Relaxed structures: In0.9375Ga0.0625As0.9375Sb0.0625/In0.875Al0.125As0.75Sb0.25 on InAs(001)

Each layer is strained to the substrate's lattice, and an alloy is one quasirandom cell.

Bulk In0.875Al0.125As0.75Sb0.25, strained in its (001) plane (2 Al, 12 As, 14 In and 4 Sb atoms), relaxed in r2SCAN+rVV10:
32
Lattice="8.6069 0 0 0 8.6069 0 0 0 12.4082" pbc="T T T"
In 0.061 8.566 0.641
In 0.078 4.331 0.682
Al 4.201 4.32 0.671
In 4.24 8.586 0.674
As 2.239 4.339 2.174
Sb 6.366 4.324 2.218
As 2.133 8.576 2.259
Sb 6.473 8.587 2.316
In 2.104 2.186 3.72
In 2.163 6.424 3.812
In 6.558 2.183 3.951
In 6.442 6.426 4.03
As 0.059 6.432 5.433
As 0.083 2.192 5.454
Sb 4.267 2.173 5.477
As 4.241 6.427 5.456
In 0.077 8.601 6.948
In 0.007 4.33 7.032
In 4.216 8.504 7.034
In 4.312 4.402 7.123
As 2.136 4.316 8.566
As 6.48 4.419 8.648
As 2.133 8.593 8.589
Sb 6.46 8.508 8.664
In 2.165 2.167 10.067
In 2.149 6.437 10.09
In 6.428 2.257 10.179
Al 6.444 6.342 10.202
As 8.54 6.428 11.518
As 0.036 2.163 11.606
As 4.351 6.34 11.606
As 4.249 2.259 11.692

A superlattice of the two layers (3 Al, 40 As, 1 Ga, 44 In and 8 Sb atoms), relaxed in r2SCAN:
96
Lattice="8.6069 0 0 0 8.6069 0 0 0 36.881" pbc="T T T"
In 0.046 4.305 0.746
In 4.274 4.382 0.834
In 0.041 8.6 0.765
In 4.281 8.519 0.851
As 2.138 4.324 2.339
As 6.481 4.32 2.26
As 6.471 8.583 2.304
As 2.15 8.581 2.371
In 2.189 2.168 3.832
In 6.425 2.17 3.785
In 6.463 6.429 3.84
In 2.152 6.434 3.894
As 8.598 2.152 5.261
As 4.318 2.249 5.394
As 4.32 6.354 5.407
As 8.596 6.454 5.365
In 4.309 0.001 6.828
In 8.602 0.04 6.805
Ga 4.309 4.299 6.825
In 8.603 4.263 6.807
As 2.237 4.277 8.232
As 6.369 4.276 8.234
As 2.138 0.026 8.318
As 6.47 0.027 8.322
In 6.521 6.433 9.746
In 2.167 2.173 9.846
In 6.437 2.174 9.84
In 2.083 6.433 9.755
As 4.308 2.154 11.381
As 8.599 2.164 11.353
As 8.598 6.445 11.352
Sb 4.309 6.459 11.391
In 8.588 0.006 12.895
In 8.588 4.301 12.893
In 4.314 0.099 12.993
In 4.315 4.211 12.988
As 2.134 0.028 14.444
As 2.126 4.28 14.421
As 6.463 0.027 14.503
As 6.473 4.281 14.482
In 2.179 6.444 15.908
In 2.133 2.168 15.972
In 6.416 6.445 15.993
In 6.454 2.168 16.053
As 0.032 6.458 17.407
As 0.027 2.151 17.517
As 4.254 2.249 17.549
As 4.255 6.37 17.541
Al 4.189 4.309 18.948
In 4.205 0.008 18.993
In 0.073 4.347 18.96
In 0.091 8.566 18.961
As 2.232 4.328 20.46
Sb 6.357 4.337 20.487
As 2.132 8.592 20.6
Sb 6.471 8.582 20.59
In 2.103 2.203 22.037
In 2.166 6.413 22.102
In 6.566 2.188 22.214
In 6.437 6.428 22.311
As 0.071 2.197 23.744
As 0.055 6.431 23.712
As 4.242 6.424 23.742
Sb 4.286 2.177 23.758
In 0.071 8.601 25.225
In 0.003 4.334 25.313
In 4.218 8.505 25.311
In 4.315 4.401 25.404
As 2.136 4.314 26.838
As 6.479 4.419 26.923
Sb 6.459 8.506 26.944
As 2.132 8.596 26.86
In 2.165 2.167 28.34
In 6.431 2.261 28.449
In 2.155 6.437 28.355
Al 6.444 6.336 28.471
As 8.542 6.419 29.773
As 0.038 2.168 29.877
As 4.354 6.334 29.87
As 4.251 2.262 29.958
Al 4.198 4.319 31.347
In 0.051 8.558 31.294
In 4.248 8.584 31.333
In 0.086 4.337 31.361
As 2.242 4.344 32.86
Sb 6.367 4.324 32.885
As 2.131 8.559 32.89
Sb 6.475 8.581 32.978
In 2.106 2.152 34.352
In 2.171 6.449 34.486
In 6.569 2.18 34.609
In 6.442 6.423 34.695
Sb 4.261 2.142 36.107
As 0.102 2.154 36.093
As 0.058 6.449 36.098
As 4.25 6.456 36.127
